Relaxed point defects in ZnGaAsS (R3m)

Each is one defect in a periodic cell, named by the atoms that it adds and removes. Nearby atoms may have rearranged, and its site needn't be the most stable one. Unless it was free, the lattice is the bulk crystal's, which may come from another functional.

Ni in place of one Ga atom (As12Ga11NiS12Zn12, charge +1, atomic moments summing to 1.6 μB), relaxed in r2SCAN:
48
Lattice="-7.8437 2.2643 -6.3875 -1.9609 -7.925 -6.3875 -9.8046 1.1321 6.3875" pbc="T T T"
Zn -9.779 -5.653 -12.737
Ga -9.807 -3.359 -9.631
As -11.804 -4.499 -8.819
As -7.871 -4.549 -8.831
Zn -15.714 -4.519 -6.386
Zn -11.769 -4.514 -6.387
Zn -7.862 -4.537 -6.402
Zn -3.939 -4.526 -6.377
Zn -9.803 -1.125 -6.359
Zn -5.891 -1.148 -6.376
Zn -13.721 -1.134 -6.347
S -13.737 -5.651 -5.617
S -9.821 -5.668 -5.607
S -5.915 -5.664 -5.6
S -15.693 -2.27 -5.583
S -11.755 -2.264 -5.589
S -7.858 -2.29 -5.593
S -9.776 1.144 -5.591
Ni -9.84 -5.683 -3.412
Ga -13.673 -5.62 -3.272
Ga -5.935 -5.646 -3.262
Ga -7.851 -2.325 -3.256
Ga -3.904 -2.258 -3.269
Ga -15.694 -2.276 -3.237
Ga -11.734 -2.26 -3.235
Ga -5.85 1.102 -3.242
Ga -13.705 1.15 -3.233
Ga -9.763 1.154 -3.233
As -8.009 -6.735 -2.455
As -9.834 -3.574 -2.452
As -13.722 -3.381 -2.419
As -5.882 -3.403 -2.399
As -1.946 -3.351 -2.41
As -7.837 -0.053 -2.428
As -15.667 -0.016 -2.418
As -11.737 0.013 -2.425
As -3.872 -0.015 -2.412
Zn -9.808 -3.424 0.008
Zn -11.754 0.003 0.002
Zn -7.824 -0.006 0.006
Zn -3.909 -0.01 0.026
S -11.781 -4.523 0.793
S -13.726 -1.132 0.788
S -9.795 -1.146 0.772
S -5.871 -1.131 0.8
S -15.683 2.244 0.796
Ga -9.736 -1.118 3.117
As -9.704 1.184 3.953

Ni in place of one Ga atom (As12Ga11NiS12Zn12, charge +3, atomic moments summing to 1.5 μB), relaxed in r2SCAN:
48
Lattice="-7.8437 2.2643 -6.3875 -1.9609 -7.925 -6.3875 -9.8046 1.1321 6.3875" pbc="T T T"
Zn -9.799 -5.659 -12.735
Ga -9.774 -3.339 -9.659
As -11.812 -4.525 -8.796
As -7.878 -4.548 -8.802
Zn -15.724 -4.536 -6.357
Zn -7.846 -4.537 -6.356
Zn -5.887 -1.159 -6.352
Zn -13.725 -1.137 -6.352
Zn -9.805 -1.137 -6.361
Zn -11.756 -4.527 -6.35
Zn -3.941 -4.522 -6.347
S -13.736 -5.654 -5.625
S -9.792 -5.666 -5.567
S -5.901 -5.673 -5.599
S -15.711 -2.28 -5.614
S -11.762 -2.27 -5.598
S -7.86 -2.285 -5.6
S -9.794 1.134 -5.608
Ni -9.836 -5.679 -3.384
Ga -13.666 -5.598 -3.291
Ga -5.919 -5.629 -3.273
Ga -15.662 -2.25 -3.288
Ga -7.834 -2.318 -3.275
Ga -3.902 -2.253 -3.274
Ga -11.717 -2.242 -3.272
Ga -5.818 1.131 -3.272
Ga -13.677 1.16 -3.275
Ga -9.733 1.168 -3.285
As -8.023 -6.759 -2.458
As -9.863 -3.571 -2.456
As -13.741 -3.376 -2.399
As -5.887 -3.401 -2.397
As -1.946 -3.357 -2.413
As -7.859 -0.05 -2.409
As -15.674 -0.023 -2.403
As -11.759 0.001 -2.399
As -3.881 -0.008 -2.412
Zn -9.825 -3.424 0.027
Zn -11.768 -0.007 0.035
Zn -7.831 -0.005 0.036
Zn -3.921 -0.007 0.028
S -11.786 -4.534 0.782
S -13.726 -1.135 0.793
S -9.799 -1.147 0.764
S -5.879 -1.14 0.788
S -15.701 2.241 0.781
Ga -9.72 -1.114 3.096
As -9.706 1.185 3.945

Ni in place of one Ga atom (As12Ga11NiS12Zn12, charge -3), loosely relaxed in r2SCAN:
48
Lattice="-7.8437 2.2643 -6.3875 -1.9609 -7.925 -6.3875 -9.8046 1.1321 6.3875" pbc="T T T"
Ga -9.805 -3.417 -9.662
As -7.811 -4.514 -8.852
As -11.768 -4.527 -8.838
Zn -15.625 -4.539 -6.506
Zn -11.698 -4.566 -6.387
Zn -7.897 -4.561 -6.4
Zn -9.818 -1.162 -6.382
S -13.706 -5.654 -5.575
S -9.793 -5.655 -5.636
S -5.892 -5.656 -5.601
S -15.669 -2.257 -5.606
S -11.765 -2.285 -5.584
S -7.844 -2.277 -5.6
S -9.83 1.116 -5.591
Ni -9.8 -5.664 -3.482
Ga -15.645 -2.245 -3.263
Ga -5.896 1.135 -3.271
Ga -13.658 -5.743 -3.185
Ga -5.955 -5.728 -3.203
Ga -11.658 -2.322 -3.178
Ga -7.935 -2.3 -3.204
Ga -3.945 -2.283 -3.233
Ga -9.821 1.116 -3.222
Ga -13.717 1.243 -3.179
As -8.036 -6.666 -2.512
As -9.784 -3.635 -2.511
As -13.704 -3.416 -2.448
As -5.9 -3.41 -2.446
As -1.971 -3.418 -2.433
As -15.69 0.021 -2.448
As -11.785 -0.018 -2.431
As -7.838 -0.011 -2.445
As -3.941 -0.008 -2.433
Zn -9.783 -3.347 -0.117
Zn -13.73 -3.398 -0.02
Zn -5.864 -3.387 -0.007
Zn -15.698 0.006 -0.021
Zn -11.72 0.031 -0.009
Zn -3.951 -0.001 0.004
Zn -7.844 0.074 0.009
S -11.764 -4.53 0.771
S -13.721 -1.126 0.789
S -9.794 -1.122 0.808
S -5.896 -1.129 0.803
S -15.679 2.266 0.775
Ga -9.837 -1.04 3.2
As -9.616 1.234 3.879
Zn -9.827 1.111 6.269

Ni in place of one Ga atom (As12Ga11NiS12Zn12, charge -2, atomic moments summing to 0.9 μB), loosely relaxed in r2SCAN:
48
Lattice="-7.8437 2.2643 -6.3875 -1.9609 -7.925 -6.3875 -9.8046 1.1321 6.3875" pbc="T T T"
Ga -9.827 -3.393 -9.629
As -11.801 -4.514 -8.82
As -7.851 -4.542 -8.845
Zn -15.66 -4.542 -6.458
Zn -7.89 -4.558 -6.41
Zn -11.726 -4.539 -6.381
Zn -3.94 -4.528 -6.383
Zn -13.719 -1.134 -6.373
Zn -9.815 -1.146 -6.365
Zn -5.893 -1.143 -6.381
S -9.814 -5.674 -5.672
S -13.716 -5.652 -5.564
S -5.91 -5.665 -5.59
S -15.691 -2.262 -5.593
S -11.766 -2.271 -5.569
S -7.856 -2.292 -5.588
S -9.803 1.127 -5.576
Ni -9.797 -5.668 -3.474
Ga -15.681 -2.275 -3.252
Ga -13.648 -5.706 -3.191
Ga -5.979 -5.715 -3.21
Ga -11.697 -2.29 -3.176
Ga -7.933 -2.333 -3.208
Ga -3.938 -2.28 -3.221
Ga -9.8 1.128 -3.206
Ga -5.886 1.098 -3.243
Ga -13.71 1.19 -3.178
As -8.025 -6.727 -2.472
As -9.832 -3.601 -2.474
As -13.723 -3.403 -2.425
As -5.901 -3.414 -2.424
As -1.953 -3.389 -2.414
As -7.845 -0.051 -2.435
As -15.681 -0.015 -2.424
As -11.763 -0.005 -2.406
As -3.906 -0.009 -2.413
Zn -9.81 -3.365 -0.074
Zn -11.722 0.022 0.023
Zn -7.834 0.029 0.002
Zn -3.934 -0.013 0.023
S -11.781 -4.521 0.803
S -13.718 -1.128 0.809
S -9.789 -1.13 0.826
S -5.885 -1.14 0.817
S -15.685 2.248 0.803
Ga -9.791 -1.061 3.2
As -9.636 1.218 3.933
Zn -9.802 1.134 6.339

Ni in place of one Ga atom (As12Ga11NiS12Zn12, atomic moments summing to 0.9 μB), loosely relaxed in r2SCAN:
48
Lattice="-7.8437 2.2643 -6.3875 -1.9609 -7.925 -6.3875 -9.8046 1.1321 6.3875" pbc="T T T"
Ga -9.82 -3.347 -9.615
As -7.879 -4.558 -8.843
As -11.811 -4.497 -8.817
Zn -7.867 -4.582 -6.422
Zn -19.57 -4.497 -6.366
Zn -15.712 -4.522 -6.42
Zn -11.745 -4.53 -6.385
Zn -3.936 -4.524 -6.373
Zn -5.896 -1.157 -6.379
Zn -13.71 -1.148 -6.359
Zn -9.795 -1.132 -6.351
S -9.814 -5.743 -5.699
S -5.904 -5.671 -5.595
S -13.732 -5.639 -5.602
S -15.687 -2.265 -5.58
S -11.746 -2.27 -5.57
S -7.856 -2.329 -5.599
S -9.763 1.145 -5.591
Ni -9.843 -5.595 -3.502
Ga -13.66 -5.623 -3.252
Ga -7.881 -2.373 -3.258
Ga -3.91 -2.263 -3.252
Ga -5.974 -5.68 -3.249
Ga -15.713 -2.272 -3.244
Ga -11.739 -2.258 -3.201
Ga -5.86 1.086 -3.249
Ga -13.71 1.175 -3.221
Ga -9.759 1.151 -3.224
As -8.063 -6.718 -2.463
As -7.838 -0.094 -2.455
As -9.863 -3.567 -2.388
As -13.739 -3.371 -2.416
As -5.882 -3.419 -2.413
As -1.93 -3.331 -2.4
As -15.671 -0.009 -2.421
As -11.74 0.026 -2.419
As -3.867 -0.011 -2.41
Zn -9.813 -3.388 0.026
Zn -7.814 -0.06 -0.036
Zn -11.741 0.021 0.012
Zn -3.9 -0.015 0.024
S -11.786 -4.507 0.819
S -5.854 -1.154 0.798
S -13.721 -1.128 0.796
S -9.793 -1.125 0.804
S -15.682 2.234 0.798
Ga -9.73 -1.052 3.149
As -9.645 1.257 3.96

Ni in place of one Ga atom (As12Ga11NiS12Zn12, charge +2, atomic moments summing to 0.9 μB), loosely relaxed in r2SCAN:
48
Lattice="-7.8437 2.2643 -6.3875 -1.9609 -7.925 -6.3875 -9.8046 1.1321 6.3875" pbc="T T T"
Zn -9.799 -5.657 -12.73
Ga -9.792 -3.349 -9.641
As -11.813 -4.51 -8.813
As -7.874 -4.547 -8.821
Zn -15.726 -4.528 -6.366
Zn -11.759 -4.521 -6.368
Zn -7.84 -4.534 -6.388
Zn -3.937 -4.522 -6.364
Zn -5.884 -1.154 -6.362
Zn -13.728 -1.136 -6.351
Zn -9.808 -1.136 -6.363
S -13.736 -5.651 -5.62
S -9.789 -5.663 -5.591
S -5.903 -5.668 -5.602
S -15.708 -2.278 -5.598
S -11.761 -2.268 -5.592
S -7.857 -2.288 -5.604
S -9.791 1.135 -5.601
Ni -9.852 -5.683 -3.408
Ga -13.668 -5.605 -3.277
Ga -5.937 -5.641 -3.269
Ga -15.674 -2.263 -3.255
Ga -7.849 -2.322 -3.271
Ga -3.904 -2.255 -3.27
Ga -5.834 1.119 -3.256
Ga -9.747 1.159 -3.261
Ga -11.722 -2.246 -3.248
Ga -13.689 1.159 -3.248
As -8.027 -6.74 -2.459
As -9.846 -3.576 -2.458
As -13.726 -3.373 -2.409
As -5.889 -3.402 -2.401
As -1.945 -3.352 -2.414
As -7.846 -0.055 -2.425
As -15.663 -0.02 -2.408
As -11.744 0.012 -2.406
As -3.875 -0.01 -2.415
Zn -9.822 -3.429 0.021
Zn -11.757 -0.004 0.026
Zn -7.821 -0.01 0.017
Zn -3.918 -0.009 0.023
S -11.789 -4.531 0.789
S -13.724 -1.135 0.791
S -9.792 -1.147 0.773
S -5.873 -1.138 0.796
S -15.7 2.24 0.787
Ga -9.724 -1.115 3.115
As -9.7 1.188 3.956

Cr in place of one Ga atom (As12CrGa11S12Zn12, charge +3, atomic moments summing to 2 μB), relaxed in r2SCAN:
48
Lattice="-7.8437 2.2643 -6.3875 -1.9609 -7.925 -6.3875 -9.8046 1.1321 6.3875" pbc="T T T"
Ga -9.776 -3.351 -9.675
As -11.8 -4.538 -8.799
As -7.874 -4.544 -8.812
Zn -11.817 -4.508 -6.373
Zn -7.813 -4.513 -6.374
Zn -13.723 -1.134 -6.355
Zn -9.794 -1.145 -6.36
Zn -5.876 -1.149 -6.352
Zn -7.846 2.26 -6.353
Zn -15.719 -4.534 -6.344
Zn -3.935 -4.52 -6.349
S -13.753 -5.66 -5.617
S -9.815 -5.667 -5.629
S -5.894 -5.661 -5.591
S -15.706 -2.275 -5.613
S -11.768 -2.273 -5.598
S -7.843 -2.275 -5.593
S -9.805 1.126 -5.61
Cr -9.846 -5.693 -3.386
Ga -13.714 -5.618 -3.286
Ga -5.875 -5.605 -3.269
Ga -7.787 -2.286 -3.27
Ga -3.891 -2.251 -3.259
Ga -15.65 -2.245 -3.304
Ga -11.718 -2.249 -3.277
Ga -5.823 1.135 -3.282
Ga -13.679 1.16 -3.276
Ga -9.742 1.164 -3.295
As -7.912 -6.749 -2.424
As -9.796 -3.485 -2.43
As -13.747 -3.387 -2.4
As -5.854 -3.382 -2.394
As -1.954 -3.39 -2.405
As -15.68 -0.026 -2.402
As -11.765 -0.006 -2.387
As -7.864 -0.027 -2.408
As -3.908 -0.003 -2.4
Zn -9.822 -3.422 0.036
Zn -7.849 -0.051 0.018
Zn -11.777 -0.01 0.045
Zn -3.924 0.007 0.033
S -11.783 -4.541 0.778
S -9.814 -1.158 0.77
S -13.726 -1.137 0.801
S -5.888 -1.138 0.79
S -15.706 2.25 0.783
Ga -9.756 -1.159 3.102
As -9.795 1.128 3.945

Cr in place of one Ga atom (As12CrGa11S12Zn12, charge +1, atomic moments summing to 1.9 μB), loosely relaxed in r2SCAN:
48
Lattice="-7.8437 2.2643 -6.3875 -1.9609 -7.925 -6.3875 -9.8046 1.1321 6.3875" pbc="T T T"
Zn -9.792 -5.657 -12.739
Ga -9.813 -3.38 -9.632
As -11.79 -4.517 -8.825
As -7.862 -4.543 -8.836
Zn -15.712 -4.514 -6.356
Zn -11.816 -4.498 -6.403
Zn -7.805 -4.502 -6.417
Zn -3.926 -4.52 -6.377
Zn -9.79 -1.131 -6.371
Zn -5.876 -1.135 -6.376
Zn -13.711 -1.13 -6.35
S -13.748 -5.657 -5.615
S -9.811 -5.667 -5.638
S -5.894 -5.657 -5.596
S -15.685 -2.264 -5.582
S -11.748 -2.267 -5.588
S -7.839 -2.274 -5.588
S -9.783 1.138 -5.599
Cr -9.855 -5.697 -3.393
Ga -13.736 -5.625 -3.263
Ga -5.896 -5.618 -3.255
Ga -3.902 -2.257 -3.254
Ga -15.69 -2.273 -3.234
Ga -11.76 -2.259 -3.237
Ga -7.815 -2.304 -3.248
Ga -13.719 1.129 -3.234
Ga -9.788 1.141 -3.243
Ga -5.869 1.11 -3.242
As -7.909 -6.734 -2.436
As -9.787 -3.493 -2.437
As -13.723 -3.383 -2.417
As -5.853 -3.382 -2.395
As -1.954 -3.382 -2.416
As -15.672 -0.014 -2.417
As -11.743 0.011 -2.421
As -7.845 -0.031 -2.44
As -3.9 -0.006 -2.417
Zn -9.804 -3.426 0.03
Zn -7.832 -0.06 -0.017
Zn -11.767 -0.006 0.002
Zn -3.907 -0.001 0.016
S -11.772 -4.53 0.788
S -9.804 -1.152 0.772
S -13.723 -1.131 0.796
S -5.87 -1.128 0.802
S -15.69 2.258 0.792
Ga -9.777 -1.171 3.125
As -9.796 1.129 3.942

Cr in place of one Ga atom (As12CrGa11S12Zn12, charge -1, atomic moments summing to 3.3 μB), loosely relaxed in r2SCAN:
48
Lattice="-7.8437 2.2643 -6.3875 -1.9609 -7.925 -6.3875 -9.8046 1.1321 6.3875" pbc="T T T"
Zn -9.812 -5.659 -12.727
Ga -9.822 -3.385 -9.623
As -7.834 -4.528 -8.874
As -11.807 -4.502 -8.841
Zn -7.802 -4.51 -6.459
Zn -15.663 -4.537 -6.403
Zn -11.771 -4.503 -6.415
Zn -3.924 -4.519 -6.378
Zn -13.709 -1.135 -6.377
Zn -9.805 -1.141 -6.363
Zn -5.874 -1.135 -6.375
S -9.787 -5.664 -5.876
S -5.896 -5.657 -5.601
S -13.707 -5.647 -5.559
S -15.679 -2.257 -5.599
S -11.759 -2.265 -5.573
S -7.84 -2.284 -5.6
S -9.807 1.125 -5.562
Cr -9.877 -5.706 -3.549
Ga -15.673 -2.26 -3.265
Ga -13.692 -5.665 -3.195
Ga -5.956 -5.684 -3.237
Ga -11.729 -2.254 -3.194
Ga -7.895 -2.324 -3.237
Ga -3.925 -2.268 -3.229
Ga -9.795 1.135 -3.201
Ga -5.88 1.106 -3.239
Ga -13.698 1.154 -3.196
As -7.839 -0.056 -2.456
As -7.935 -6.781 -2.427
As -9.838 -3.486 -2.428
As -13.723 -3.38 -2.418
As -5.886 -3.403 -2.424
As -1.957 -3.389 -2.407
As -15.67 -0.009 -2.416
As -11.752 0.006 -2.394
As -3.912 -0.004 -2.408
Zn -9.802 -3.367 -0.016
Zn -11.728 0.022 0.029
Zn -7.814 -0.04 -0.031
Zn -3.922 -0.008 0.024
S -11.771 -4.513 0.807
S -13.708 -1.123 0.808
S -9.782 -1.121 0.829
S -5.87 -1.145 0.812
S -15.68 2.255 0.804
Ga -9.789 -1.103 3.194
As -9.764 1.154 4.026

Cr in place of one Ga atom (As12CrGa11S12Zn12, charge -3, atomic moments summing to 3.2 μB), loosely relaxed in r2SCAN:
48
Lattice="-7.8437 2.2643 -6.3875 -1.9609 -7.925 -6.3875 -9.8046 1.1321 6.3875" pbc="T T T"
Ga -9.808 -3.409 -9.632
As -11.779 -4.519 -8.844
As -7.804 -4.509 -8.847
Zn -15.657 -4.521 -6.412
Zn -11.798 -4.52 -6.396
Zn -7.852 -4.546 -6.388
Zn -3.908 -4.535 -6.353
Zn -13.698 -1.125 -6.356
Zn -9.807 -1.15 -6.362
Zn -5.887 -1.126 -6.36
S -9.834 -5.686 -5.96
S -13.733 -5.655 -5.55
S -5.89 -5.657 -5.59
S -11.755 -2.273 -5.559
S -7.844 -2.288 -5.593
S -15.663 -2.25 -5.573
S -9.819 1.122 -5.58
Cr -9.784 -5.647 -3.646
Ga -13.695 -5.716 -3.178
Ga -5.923 -5.689 -3.22
Ga -11.709 -2.29 -3.173
Ga -7.891 -2.292 -3.224
Ga -3.945 -2.278 -3.228
Ga -15.64 -2.242 -3.235
Ga -9.817 1.12 -3.216
Ga -5.89 1.133 -3.247
Ga -13.716 1.192 -3.177
As -7.835 -0.023 -2.459
As -7.903 -6.737 -2.432
As -9.787 -3.478 -2.426
As -13.71 -3.413 -2.401
As -5.892 -3.401 -2.412
As -1.983 -3.415 -2.41
As -15.688 0.018 -2.406
As -11.775 -0.008 -2.398
As -3.944 -0.01 -2.41
Zn -9.783 -3.367 -0.02
Zn -11.728 0.024 0.027
Zn -7.848 -0.042 -0.015
Zn -3.937 0 0.026
S -11.749 -4.538 0.802
S -13.71 -1.123 0.805
S -9.802 -1.135 0.835
S -5.882 -1.133 0.824
S -15.684 2.272 0.799
Ga -9.835 -1.089 3.209
As -9.723 1.17 3.941
Zn -9.822 1.116 6.344

Cr in place of one Ga atom (As12CrGa11S12Zn12, charge -2, atomic moments summing to 3.8 μB), loosely relaxed in r2SCAN:
48
Lattice="-7.8437 2.2643 -6.3875 -1.9609 -7.925 -6.3875 -9.8046 1.1321 6.3875" pbc="T T T"
Ga -9.809 -3.417 -9.638
As -7.801 -4.507 -8.869
As -11.782 -4.522 -8.844
Zn -15.643 -4.538 -6.41
Zn -11.772 -4.524 -6.406
Zn -7.83 -4.524 -6.437
Zn -3.918 -4.526 -6.378
Zn -9.812 -1.153 -6.366
Zn -13.697 -1.123 -6.381
Zn -5.881 -1.129 -6.381
S -9.794 -5.654 -5.905
S -5.891 -5.654 -5.596
S -15.659 -2.252 -5.59
S -11.761 -2.278 -5.564
S -7.84 -2.28 -5.594
S -9.833 1.114 -5.567
S -13.713 -5.659 -5.548
Cr -9.836 -5.688 -3.574
Ga -15.638 -2.241 -3.255
Ga -13.706 -5.712 -3.171
Ga -5.924 -5.691 -3.22
Ga -11.695 -2.292 -3.173
Ga -7.891 -2.287 -3.218
Ga -3.932 -2.271 -3.222
Ga -9.82 1.116 -3.206
Ga -5.897 1.134 -3.248
Ga -13.71 1.2 -3.174
As -7.839 -0.021 -2.452
As -7.899 -6.738 -2.419
As -9.781 -3.482 -2.42
As -13.707 -3.407 -2.417
As -5.885 -3.398 -2.43
As -1.98 -3.428 -2.411
As -15.682 0.015 -2.42
As -11.776 -0.011 -2.401
As -3.952 -0.005 -2.41
Zn -9.784 -3.356 -0.024
Zn -11.726 0.02 0.021
Zn -7.84 -0.006 -0.011
Zn -3.942 -0.004 0.021
Zn -0.029 -0.016 -0.015
S -11.76 -4.527 0.795
S -13.715 -1.125 0.809
S -9.794 -1.124 0.838
S -5.889 -1.133 0.822
S -15.684 2.265 0.797
Ga -9.837 -1.101 3.214
As -9.775 1.14 3.984

Cr in place of one Ga atom (As12CrGa11S12Zn12, atomic moments summing to 2.7 μB), loosely relaxed in r2SCAN:
48
Lattice="-7.8437 2.2643 -6.3875 -1.9609 -7.925 -6.3875 -9.8046 1.1321 6.3875" pbc="T T T"
Zn -9.804 -5.655 -12.743
Ga -9.82 -3.377 -9.618
As -7.847 -4.535 -8.861
As -11.809 -4.509 -8.838
Zn -7.8 -4.525 -6.45
Zn -15.707 -4.508 -6.374
Zn -11.806 -4.511 -6.42
Zn -3.919 -4.52 -6.372
Zn -13.697 -1.137 -6.359
Zn -9.794 -1.139 -6.363
Zn -5.88 -1.136 -6.373
S -9.8 -5.706 -5.827
S -5.889 -5.663 -5.602
S -13.742 -5.649 -5.594
S -15.671 -2.25 -5.577
S -11.743 -2.28 -5.57
S -7.841 -2.301 -5.597
S -9.794 1.128 -5.577
Cr -9.853 -5.655 -3.531
Ga -5.936 -5.647 -3.253
Ga -13.708 -5.644 -3.232
Ga -15.679 -2.26 -3.242
Ga -11.734 -2.268 -3.2
Ga -7.851 -2.335 -3.247
Ga -3.91 -2.26 -3.237
Ga -9.792 1.135 -3.22
Ga -5.877 1.106 -3.244
Ga -13.723 1.165 -3.216
As -7.843 -0.063 -2.464
As -7.947 -6.715 -2.417
As -9.792 -3.504 -2.375
As -13.723 -3.381 -2.412
As -5.861 -3.395 -2.406
As -1.948 -3.376 -2.406
As -15.677 -0.003 -2.413
As -11.756 0.015 -2.408
As -3.902 -0.001 -2.413
Zn -7.831 -0.093 -0.051
Zn -9.803 -3.398 0.047
Zn -11.755 0.007 0.016
Zn -3.909 -0.009 0.018
S -11.776 -4.523 0.813
S -13.72 -1.128 0.807
S -9.801 -1.136 0.808
S -5.869 -1.139 0.804
S -15.689 2.254 0.8
Ga -9.782 -1.108 3.167
As -9.754 1.173 3.985
